Relaxed structures from a DFT study of these cases:
- a top Ni atom (originally bonded to 5 Cl) carrying 2 acac (the surface has 2 Cl fewer) on NiCl2(10-14)
- the etch reaction NiCl2(s) + 2 Hacac(g) → Ni(acac)2(g) + 2 HCl(g) of bulk NiCl2 (R-3m)
- a top Ni atom (originally bonded to 5 Cl) carrying 1 acac (the surface has 1 Cl fewer) on NiCl2(10-14)
- the reaction Ni* + 2 Cl* + 2 Hacac(g) → Ni vacancy + Ni(acac)2(g) + 2 HCl(g) at a top Ni atom (originally bonded to 5 Cl) on NiCl2(10-14)
- the reaction Ni(acac)2* → Ni vacancy + Ni(acac)2(g) at a top Ni atom (originally bonded to 5 Cl) on NiCl2(10-14)
- the reaction Ni* + 2 Cl* → Ni vacancy + NiCl2(g) at a top Ni atom (originally bonded to 5 Cl) on NiCl2(10-14)
- the reaction Ni(acac)* + Cl* + Hacac(g) → Ni(acac)2* + HCl(g) at a top Ni atom (originally bonded to 5 Cl) on NiCl2(10-14)

They can include metastable forms and reference structures, such as a clean host or a free molecule. Learned potentials proposed many of the starting structures, and made any amorphous part.

A slab (C5Cl47H7Ni24O2, net moment 48 μB), relaxed in r2SCAN+rVV10 with the first 18 atoms held:
85
Lattice="12.4831 0 0 -4.6805 11.5724 0 0 0 27.5" pbc="T T F"
Cl 9.55 1.821 6
Cl 6.689 3.749 6
Cl 3.828 5.678 6
Cl 0.968 7.607 6
Cl -1.893 9.536 6
Cl 7.73 11.464 6
Cl 4.924 1.132 6.312
Cl 2.064 3.06 6.312
Cl -0.797 4.989 6.312
Cl 8.825 6.918 6.312
Cl 5.965 8.847 6.312
Cl 3.104 10.775 6.312
Ni 7.295 1.563 6.384
Ni 4.435 3.492 6.384
Ni 1.574 5.42 6.384
Ni -1.287 7.349 6.384
Ni 8.336 9.278 6.384
Ni 5.475 11.207 6.384
Cl 2.514 0.649 8.745
Ni 4.87 1.049 8.712
Cl 7.228 1.459 8.705
Ni 2.007 2.978 8.715
Cl 4.37 3.386 8.703
Ni -0.859 4.906 8.717
Cl 1.507 5.315 8.698
Ni 8.766 6.832 8.729
Cl -1.355 7.247 8.698
Cl 3.553 8.359 8.75
Ni 5.906 8.752 8.721
Cl 8.258 9.175 8.701
Cl 0.694 10.287 8.734
Ni 3.045 10.69 8.712
Cl 5.4 11.101 8.703
Cl -0.35 2.575 8.763
Cl 9.274 4.503 8.787
Cl 6.422 6.419 8.784
Ni 2.473 0.585 11.129
Cl 4.822 0.968 11.102
Cl 1.975 2.913 11.101
Cl -0.869 4.853 11.096
Cl 8.737 6.8 11.117
Cl 1.146 7.865 11.141
Ni 3.508 8.283 11.138
Cl 5.848 8.707 11.101
Cl -1.733 9.809 11.133
Ni 0.628 10.204 11.108
Cl 2.981 10.615 11.11
Cl 0.113 0.191 11.167
Cl 9.728 2.12 11.25
Ni -0.382 2.529 11.151
Ni 9.256 4.476 11.194
Cl 4.02 5.954 11.172
Ni 6.389 6.363 11.189
Cl 6.939 4.033 11.357
Ni -1.814 9.685 13.445
Ni 0.079 0.119 13.483
Cl 2.436 0.494 13.543
Ni 3.983 5.838 13.49
Ni 1.063 7.738 13.455
Cl 0.533 10.102 13.509
Ni 9.704 2.131 13.568
Cl -0.379 2.478 13.562
Cl 9.355 4.47 13.583
Cl 6.297 6.412 13.552
Cl 3.416 8.22 13.552
Ni 6.977 4.073 13.821
Cl -1.196 7.496 13.845
Cl 4.62 3.676 13.876
Cl 1.711 5.573 13.868
Cl 8.424 9.485 13.875
Cl 5.633 11.489 13.885
O 7.74 2.17 14.188
H 2.922 11.207 14.3
C 7.514 0.051 15.299
C 7.32 1.531 15.253
O 6.989 4.43 15.74
H 2 11.155 15.822
H 3.748 11.381 15.845
C 6.754 2.152 16.349
C 6.7 3.545 16.585
H 6.424 1.505 17.151
C 6.257 4.028 17.935
H 5.171 4.155 17.907
H 6.702 5 18.141
H 6.494 3.32 18.727

A slab (C5Cl47H7Ni24O2, net moment 48 μB), relaxed in r2SCAN+rVV10 with the first 18 atoms held:
85
Lattice="12.4831 0 0 -4.6805 11.5724 0 0 0 27.5" pbc="T T F"
Cl 9.55 1.821 6
Cl 6.689 3.749 6
Cl 3.828 5.678 6
Cl 0.968 7.607 6
Cl -1.893 9.536 6
Cl 7.73 11.464 6
Cl 4.924 1.132 6.312
Cl 2.064 3.06 6.312
Cl -0.797 4.989 6.312
Cl 8.825 6.918 6.312
Cl 5.965 8.847 6.312
Cl 3.104 10.775 6.312
Ni 7.295 1.563 6.384
Ni 4.435 3.492 6.384
Ni 1.574 5.42 6.384
Ni -1.287 7.349 6.384
Ni 8.336 9.278 6.384
Ni 5.475 11.207 6.384
Ni 4.867 1.049 8.717
Cl 7.229 1.457 8.703
Ni 2.002 2.976 8.718
Cl 4.367 3.384 8.697
Ni -0.857 4.901 8.731
Cl 1.502 5.316 8.698
Ni 8.765 6.822 8.723
Cl -1.364 7.243 8.7
Cl 3.554 8.358 8.736
Ni 5.906 8.761 8.714
Cl 8.261 9.172 8.703
Cl 0.696 10.293 8.747
Ni 3.05 10.692 8.715
Cl 5.406 11.104 8.704
Cl 2.511 0.646 8.766
Cl -0.349 2.576 8.789
Cl 9.285 4.491 8.786
Cl 6.414 6.43 8.752
Cl 4.835 0.983 11.106
Cl 1.994 2.926 11.098
Cl -0.886 4.873 11.121
Cl 4.006 5.938 11.143
Ni 6.369 6.355 11.14
Cl 8.71 6.779 11.104
Cl 1.127 7.882 11.136
Ni 3.49 8.275 11.109
Cl 5.843 8.689 11.112
Ni 0.654 10.229 11.132
Cl 3.003 10.61 11.106
Ni 2.48 0.602 11.153
Ni -0.365 2.549 11.195
Cl 6.883 4.026 11.175
Ni 9.249 4.435 11.192
Cl -1.705 9.833 11.172
Cl 0.106 0.193 11.251
Cl 9.801 2.107 11.358
Ni 1.047 7.754 13.449
Ni 6.843 3.91 13.491
Ni 3.924 5.808 13.454
Cl 3.392 8.173 13.513
Ni -1.742 9.761 13.484
Cl 0.616 10.136 13.546
Ni 0.081 0.202 13.57
Cl 2.48 0.547 13.565
Cl -0.266 2.54 13.587
Cl 9.158 4.482 13.555
Cl 6.277 6.291 13.555
Ni 9.837 2.144 13.823
Cl 1.664 5.566 13.846
Cl 7.481 1.745 13.875
Cl 4.57 3.643 13.872
Cl -1.197 7.554 13.874
Cl 8.491 9.56 13.887
O 10.598 0.24 14.188
H 5.777 9.276 14.303
C 5.693 9.695 15.302
C 5.498 11.174 15.253
O 9.849 2.501 15.74
H 4.865 9.227 15.832
H 6.612 9.457 15.843
C 9.613 0.223 16.35
C 9.56 1.616 16.586
H 4.603 11.149 17.152
C 9.122 2.102 17.936
H 8.047 2.301 17.889
H 9.621 3.042 18.166
H 9.299 1.37 18.721

A slab (C10Cl46H14Ni24O4, net moment 48 μB), relaxed in r2SCAN+rVV10 with the first 18 atoms held:
98
Lattice="12.4831 0 0 -4.6805 11.5724 0 0 0 27.5" pbc="T T F"
Cl 9.55 1.821 6
Cl 6.689 3.749 6
Cl 3.828 5.678 6
Cl 0.968 7.607 6
Cl -1.893 9.536 6
Cl 7.73 11.464 6
Cl 4.924 1.132 6.312
Cl 2.064 3.06 6.312
Cl -0.797 4.989 6.312
Cl 8.825 6.918 6.312
Cl 5.965 8.847 6.312
Cl 3.104 10.775 6.312
Ni 7.295 1.563 6.384
Ni 4.435 3.492 6.384
Ni 1.574 5.42 6.384
Ni -1.287 7.349 6.384
Ni 8.336 9.278 6.384
Ni 5.475 11.207 6.384
Ni 4.87 1.049 8.719
Cl 7.226 1.459 8.708
Ni 2.011 2.978 8.716
Cl 4.375 3.384 8.702
Ni -0.853 4.907 8.717
Cl 1.513 5.318 8.694
Ni 8.763 6.828 8.721
Cl -1.362 7.252 8.694
Cl 3.555 8.356 8.75
Ni 5.906 8.752 8.721
Cl 8.253 9.178 8.7
Cl 0.695 10.289 8.746
Ni 3.049 10.692 8.716
Cl 5.4 11.102 8.706
Cl 2.515 0.643 8.768
Cl -0.339 2.577 8.779
Cl 9.283 4.5 8.779
Cl 6.418 6.417 8.782
Cl 4.828 0.964 11.12
Cl 2.007 2.918 11.097
Cl -0.846 4.888 11.088
Cl 8.727 6.81 11.094
Cl 1.13 7.866 11.141
Ni 3.499 8.274 11.126
Cl 5.846 8.697 11.115
Ni 0.637 10.206 11.118
Cl 2.992 10.61 11.115
Cl 0.088 0.201 11.243
Ni 2.466 0.593 11.154
Ni -0.355 2.564 11.175
Ni 9.264 4.475 11.177
Cl 4.018 5.945 11.177
Ni 6.39 6.349 11.188
Cl -1.734 9.821 11.164
Cl 9.804 2.156 11.33
Cl 6.921 4.028 11.342
Cl 9.329 4.596 13.503
Ni 3.972 5.84 13.491
Ni 1.041 7.732 13.453
Cl 3.399 8.193 13.536
Ni -1.804 9.733 13.474
Cl 0.574 10.092 13.525
Ni -0.008 0.213 13.564
Cl 2.439 0.514 13.573
Cl -0.233 2.548 13.573
Cl 6.31 6.381 13.574
Ni 9.86 2.313 13.773
Ni 7.011 3.991 13.799
O 7.878 1.998 13.879
Cl 4.632 3.711 13.929
Cl 1.689 5.571 13.885
Cl -1.222 7.54 13.886
Cl 8.411 9.568 13.896
O 10.431 0.349 13.976
H 5.407 1.271 14.486
H 5.891 9.285 14.572
C 7.517 1.043 14.657
C 4.965 11.202 14.719
C 3.639 11.512 15.006
C 6.16 1.135 15.263
C 5.552 9.98 15.342
O 9.97 2.475 15.747
O 7.398 3.978 15.72
H 3.149 10.799 15.652
H 5.916 0.258 15.855
H 6.136 2.029 15.891
H 6.43 10.26 15.93
H 7.663 6.798 16.048
H 4.837 9.473 15.984
H -0.159 3.623 16.492
C 8.083 4.757 16.456
C 10.216 3.4 16.577
C 7.466 6.074 16.846
C 9.371 4.47 16.928
H 6.385 5.966 16.934
C -0.911 3.337 17.235
H -0.698 2.308 17.525
H 9.784 5.178 17.635
H 7.885 6.471 17.77
H -0.82 3.994 18.098

A slab (C10Cl46H14Ni24O4, net moment 48 μB), relaxed in r2SCAN+rVV10 with the first 18 atoms held:
98
Lattice="12.4831 0 0 -4.6805 11.5724 0 0 0 27.5" pbc="T T F"
Cl 9.55 1.821 6
Cl 6.689 3.749 6
Cl 3.828 5.678 6
Cl 0.968 7.607 6
Cl -1.893 9.536 6
Cl 7.73 11.464 6
Cl 4.924 1.132 6.312
Cl 2.064 3.06 6.312
Cl -0.797 4.989 6.312
Cl 8.825 6.918 6.312
Cl 5.965 8.847 6.312
Cl 3.104 10.775 6.312
Ni 7.295 1.563 6.384
Ni 4.435 3.492 6.384
Ni 1.574 5.42 6.384
Ni -1.287 7.349 6.384
Ni 8.336 9.278 6.384
Ni 5.475 11.207 6.384
Ni 4.869 1.052 8.708
Cl 7.23 1.461 8.705
Ni 2.004 2.979 8.715
Cl 4.374 3.386 8.699
Ni -0.859 4.905 8.733
Cl 1.51 5.316 8.694
Ni 8.768 6.824 8.739
Cl -1.359 7.246 8.695
Cl 3.557 8.357 8.744
Ni 5.908 8.755 8.72
Cl 8.257 9.176 8.698
Cl 0.693 10.29 8.717
Ni 3.05 10.692 8.707
Cl 5.402 11.108 8.703
Cl 2.507 0.65 8.751
Cl -0.357 2.578 8.804
Cl 9.282 4.494 8.842
Cl 6.426 6.419 8.802
Ni 2.481 0.607 11.133
Cl 4.834 0.973 11.093
Cl 2.012 2.931 11.089
Cl -0.837 4.893 11.112
Cl 8.745 6.835 11.118
Cl 1.139 7.867 11.127
Ni 3.504 8.285 11.122
Cl 5.845 8.726 11.105
Cl -1.739 9.831 11.136
Ni 0.632 10.209 11.08
Cl 2.984 10.618 11.099
Ni -0.352 2.576 11.209
Cl 4.035 5.959 11.204
Ni 6.405 6.382 11.21
Cl 0.101 0.222 11.261
Ni 9.286 4.498 11.269
Cl 6.962 4.069 11.429
Cl 9.797 2.147 11.503
Ni 1.053 7.745 13.439
Ni -1.784 9.743 13.447
Ni 4.004 5.871 13.521
Cl 3.392 8.244 13.539
Cl 0.555 10.107 13.472
Ni 0.121 0.271 13.572
Cl 2.507 0.547 13.555
Cl -0.157 2.6 13.594
Cl 9.398 4.651 13.605
Cl 6.309 6.499 13.58
Ni 9.946 2.335 13.927
Ni 7.063 4.179 13.905
Cl 1.722 5.599 13.899
Cl -1.205 7.551 13.868
Cl 8.455 9.613 13.908
Cl 4.689 3.752 14.013
O 10.599 0.371 14.227
O 7.783 2.296 14.254
H 5.803 9.464 14.458
H 3.271 11.388 14.453
H 1.687 11.439 15.218
C 7.401 0.198 15.312
C 7.391 1.691 15.334
C 5.828 11.385 15.408
C 5.749 9.89 15.454
O 10.195 2.741 15.816
O 7.129 4.59 15.816
H 4.797 9.602 15.906
H 6.546 9.468 16.067
H 3.114 11.356 16.239
C 6.957 2.325 16.487
C 10.449 0.516 16.599
C 6.928 3.719 16.7
C 10.349 1.919 16.753
H 6.676 1.689 17.316
H 5.749 11.493 17.504
C 10.426 2.505 18.133
C 6.618 4.24 18.076
H 5.6 4.637 18.072
H 9.726 3.337 18.212
H -1.052 2.908 18.281
H 7.286 5.07 18.306
H 6.693 3.472 18.843
H 10.232 1.768 18.91

A slab (C10Cl46H14Ni24O4, net moment 48 μB), relaxed in r2SCAN+rVV10 with the first 18 atoms held:
98
Lattice="12.4831 0 0 -4.6805 11.5724 0 0 0 27.5" pbc="T T F"
Cl 9.55 1.821 6
Cl 6.689 3.749 6
Cl 3.828 5.678 6
Cl 0.968 7.607 6
Cl -1.893 9.536 6
Cl 7.73 11.464 6
Cl 4.924 1.132 6.312
Cl 2.064 3.06 6.312
Cl -0.797 4.989 6.312
Cl 8.825 6.918 6.312
Cl 5.965 8.847 6.312
Cl 3.104 10.775 6.312
Ni 7.295 1.563 6.384
Ni 4.435 3.492 6.384
Ni 1.574 5.42 6.384
Ni -1.287 7.349 6.384
Ni 8.336 9.278 6.384
Ni 5.475 11.207 6.384
Cl 2.495 0.655 8.735
Ni 4.863 1.052 8.706
Cl 7.223 1.466 8.704
Cl -0.361 2.564 8.749
Ni 1.999 2.975 8.714
Cl 4.355 3.386 8.707
Ni -0.863 4.898 8.729
Cl 1.498 5.303 8.7
Ni 8.77 6.814 8.739
Cl -1.355 7.23 8.701
Cl 3.556 8.367 8.728
Ni 5.91 8.748 8.716
Cl 8.263 9.166 8.698
Cl 0.689 10.296 8.705
Ni 3.046 10.698 8.707
Cl 5.403 11.104 8.702
Cl 9.291 4.484 8.82
Cl 6.432 6.413 8.77
Ni 2.45 0.555 11.11
Cl 4.796 0.962 11.088
Ni -0.403 2.511 11.093
Cl 1.929 2.893 11.138
Cl -0.849 4.815 11.141
Cl 4.019 5.971 11.123
Cl 8.743 6.778 11.124
Cl 1.145 7.881 11.088
Ni 3.512 8.3 11.111
Cl 5.855 8.701 11.087
Cl -1.751 9.785 11.068
Ni 0.616 10.206 11.07
Cl 2.97 10.629 11.093
Cl 0.08 0.221 11.216
Ni 6.395 6.35 11.175
Cl 6.942 4.019 11.326
Ni 9.261 4.442 11.258
Cl 9.807 2.107 11.392
Ni 3.971 5.869 13.43
Ni 1.05 7.787 13.395
Ni -1.856 9.619 13.38
Ni 0.003 0.082 13.533
Cl 2.411 0.385 13.491
Cl 6.283 6.389 13.535
Cl 3.414 8.245 13.519
Cl 0.489 10.1 13.462
Cl 9.325 4.436 13.615
Ni 9.763 2.027 13.821
Cl 4.538 3.685 13.752
Ni 6.933 4.014 13.784
Cl 1.677 5.639 13.757
Cl -1.202 7.46 13.79
Cl 8.393 9.422 13.822
Cl 5.592 11.296 13.791
O -0.592 2.089 13.983
O 7.54 2.096 14.064
H 1.883 2.926 14.102
H 2.89 11.133 14.228
C -0.066 2.737 14.997
C 7.092 1.458 15.098
C 1.418 2.834 15.079
C 7.423 0.008 15.206
H 1.807 1.926 15.548
O 9.609 2.212 15.747
H 1.714 3.676 15.7
O 6.843 4.324 15.705
H 1.968 11.045 15.752
H 3.678 11.486 15.763
C -0.787 3.277 16.049
C 6.405 2.041 16.161
C 10.37 2.963 16.409
C 6.397 3.411 16.46
H -0.224 3.879 16.748
H 6.022 1.367 16.914
H 9.139 4.356 17.388
H 4.921 4.41 17.602
C 9.796 3.528 17.674
C 5.855 3.871 17.784
H 9.176 2.776 18.162
H 6.548 4.582 18.235
H 10.557 3.9 18.357
H 5.663 3.049 18.47

A slab (C10Cl46H14Ni24O4, net moment 48 μB), relaxed in r2SCAN+rVV10 with the first 18 atoms held:
98
Lattice="12.4831 0 0 -4.6805 11.5724 0 0 0 27.5" pbc="T T F"
Cl 9.55 1.821 6
Cl 6.689 3.749 6
Cl 3.828 5.678 6
Cl 0.968 7.607 6
Cl -1.893 9.536 6
Cl 7.73 11.464 6
Cl 4.924 1.132 6.312
Cl 2.064 3.06 6.312
Cl -0.797 4.989 6.312
Cl 8.825 6.918 6.312
Cl 5.965 8.847 6.312
Cl 3.104 10.775 6.312
Ni 7.295 1.563 6.384
Ni 4.435 3.492 6.384
Ni 1.574 5.42 6.384
Ni -1.287 7.349 6.384
Ni 8.336 9.278 6.384
Ni 5.475 11.207 6.384
Ni 4.867 1.048 8.72
Cl 7.225 1.457 8.707
Ni 2.009 2.978 8.717
Cl 4.374 3.382 8.702
Ni -0.854 4.906 8.72
Cl 1.513 5.317 8.694
Ni 8.763 6.829 8.722
Cl -1.36 7.249 8.695
Cl 3.551 8.357 8.748
Ni 5.904 8.753 8.721
Cl 8.255 9.177 8.699
Cl 0.691 10.289 8.744
Ni 3.047 10.691 8.716
Cl 5.4 11.101 8.705
Cl 2.512 0.644 8.769
Cl -0.342 2.579 8.778
Cl 9.279 4.502 8.78
Cl 6.415 6.421 8.782
Cl 4.825 0.965 11.12
Cl 2.003 2.918 11.099
Cl -0.85 4.888 11.092
Cl 8.723 6.813 11.096
Cl 1.132 7.864 11.142
Ni 3.498 8.274 11.125
Cl 5.841 8.7 11.115
Ni 0.636 10.206 11.117
Cl 2.988 10.611 11.114
Cl 0.088 0.201 11.246
Ni 2.464 0.593 11.157
Ni -0.357 2.564 11.177
Ni 9.265 4.474 11.178
Cl 4.021 5.944 11.178
Ni 6.389 6.351 11.188
Cl -1.733 9.821 11.165
Cl 9.804 2.152 11.331
Cl 6.925 4.028 11.343
Cl 9.33 4.595 13.505
Ni 3.973 5.841 13.491
Ni 1.043 7.732 13.455
Cl 3.398 8.193 13.538
Ni -1.803 9.732 13.474
Cl 0.576 10.09 13.526
Ni -0.005 0.211 13.565
Cl 2.44 0.514 13.576
Cl -0.235 2.546 13.579
Cl 6.311 6.385 13.574
Ni 9.861 2.311 13.777
Ni 7.013 3.992 13.799
O 7.881 1.996 13.879
Cl 4.636 3.713 13.93
Cl 1.69 5.572 13.885
Cl -1.22 7.539 13.886
Cl 8.412 9.565 13.898
O 10.43 0.345 13.976
H 5.409 1.268 14.48
H 5.893 9.283 14.574
C 7.518 1.04 14.656
C 4.966 11.199 14.719
C 3.639 11.51 15.006
C 6.16 1.133 15.26
C 5.552 9.978 15.344
O 7.409 3.973 15.717
H 3.148 10.797 15.652
O 9.974 2.462 15.753
H 5.915 0.257 15.852
H 6.134 2.028 15.886
H 6.43 10.259 15.932
H 7.745 6.81 16.036
H 4.837 9.47 15.984
C 8.095 4.755 16.447
H -0.153 3.54 16.547
C 10.213 3.38 16.593
C 7.492 6.085 16.817
C 9.376 4.459 16.933
H 6.405 6.004 16.855
C -0.929 3.293 17.279
H -0.754 2.263 17.595
H 9.788 5.165 17.642
H 7.878 6.465 17.762
H -0.835 3.963 18.131
